Relaxed structures from a DFT study of these cases:
- 1,3-dimethylimidazol-2-ylidene adsorbed on bare TiN(100)
- the reaction IMe → C5H8N2* (in which its C bonds to the surface's N; IMe = 1,3-dimethylimidazol-2-ylidene) on bare TiN(100)
- the reaction IMe → C5H7N2* + H* (by C-H scission, with the H going to the surface's N; IMe = 1,3-dimethylimidazol-2-ylidene) on bare TiN(100)
- the reaction IMe → C5H7N2* + H* (by C-H scission, on the surface's metal atoms; IMe = 1,3-dimethylimidazol-2-ylidene) on bare TiN(100)

They can include metastable forms and reference structures, such as a clean host or a free molecule. Learned potentials proposed many of the starting structures, and made any amorphous part.

A slab (C5H8N54Ti52), relaxed in r2SCAN+rVV10 with the first 52 atoms held:
119
Lattice="10.77 0 0 0 10.77 0 0 0 27.5" pbc="T T F"
N 0 0 6
Ti 2.071 0.414 6
N 4.142 0.828 6
Ti 6.214 1.243 6
N 8.285 1.657 6
Ti 10.356 2.071 6
N 1.657 2.485 6
Ti 3.728 2.9 6
N 5.799 3.314 6
Ti 7.87 3.728 6
N 9.942 4.142 6
Ti 1.243 4.557 6
N 3.314 4.971 6
Ti 5.385 5.385 6
N 7.456 5.799 6
Ti 9.527 6.214 6
N 0.828 6.628 6
Ti 2.9 7.042 6
N 4.971 7.456 6
Ti 7.042 7.87 6
N 9.113 8.285 6
Ti 0.414 8.699 6
N 2.485 9.113 6
Ti 4.557 9.527 6
N 6.628 9.942 6
Ti 8.699 10.356 6
Ti 0 0 8.112
N 2.071 0.414 8.112
Ti 4.142 0.828 8.112
N 6.214 1.243 8.112
Ti 8.285 1.657 8.112
N 10.356 2.071 8.112
Ti 1.657 2.485 8.112
N 3.728 2.9 8.112
Ti 5.799 3.314 8.112
N 7.87 3.728 8.112
Ti 9.942 4.142 8.112
N 1.243 4.557 8.112
Ti 3.314 4.971 8.112
N 5.385 5.385 8.112
Ti 7.456 5.799 8.112
N 9.527 6.214 8.112
Ti 0.828 6.628 8.112
N 2.9 7.042 8.112
Ti 4.971 7.456 8.112
N 7.042 7.87 8.112
Ti 9.113 8.285 8.112
N 0.414 8.699 8.112
Ti 2.485 9.113 8.112
N 4.557 9.527 8.112
Ti 6.628 9.942 8.112
N 8.699 10.356 8.112
Ti 2.067 0.415 10.215
N 4.141 0.833 10.238
Ti 6.213 1.257 10.238
N 8.282 1.661 10.238
Ti 10.352 2.066 10.212
N 1.658 2.485 10.238
N 5.797 3.32 10.241
Ti 7.846 3.741 10.249
N 9.941 4.138 10.237
Ti 1.255 4.556 10.222
Ti 5.384 5.393 10.213
Ti 9.52 6.208 10.226
N 0.831 6.627 10.237
Ti 2.922 7.031 10.244
Ti 7.03 7.849 10.243
N 9.111 8.281 10.238
Ti 0.416 8.699 10.214
N 2.487 9.111 10.238
Ti 4.556 9.533 10.197
N 6.629 9.941 10.24
Ti 8.702 10.353 10.212
N 0 10.767 10.233
Ti 3.742 2.92 10.253
N 3.318 4.972 10.252
N 7.455 5.798 10.252
N 4.971 7.46 10.255
Ti 4.131 0.811 12.228
Ti 8.303 1.652 12.23
Ti 1.652 2.459 12.231
Ti 9.968 4.129 12.231
Ti 0.805 6.639 12.229
Ti 9.117 8.299 12.229
Ti 2.466 9.118 12.229
Ti 6.639 9.97 12.231
Ti 10.769 10.765 12.228
Ti 5.812 3.212 12.277
Ti 3.205 4.934 12.294
Ti 7.574 5.791 12.293
Ti 4.961 7.561 12.31
N 2.064 0.409 12.391
N 6.22 1.228 12.427
N 10.358 2.06 12.388
N 3.712 2.878 12.373
N 7.894 3.711 12.37
N 1.232 4.545 12.42
N 5.385 5.397 12.367
N 9.541 6.217 12.423
N 2.881 7.047 12.372
N 7.057 7.884 12.371
N 0.416 8.704 12.389
N 4.551 9.534 12.4
N 8.707 10.353 12.388
C 5.272 5.965 13.708
N 4.217 5.132 14.37
N 6.565 5.596 14.372
C 4.973 4 14.828
C 6.296 4.264 14.833
H 2.965 6.662 15.019
H 7.148 7.488 15.012
H 4.475 3.104 15.168
H 7.098 3.627 15.175
C 3.428 5.768 15.436
C 7.056 6.488 15.433
H 2.648 5.077 15.763
H 8.039 6.142 15.76
H 4.045 6.041 16.298
H 6.382 6.51 16.295
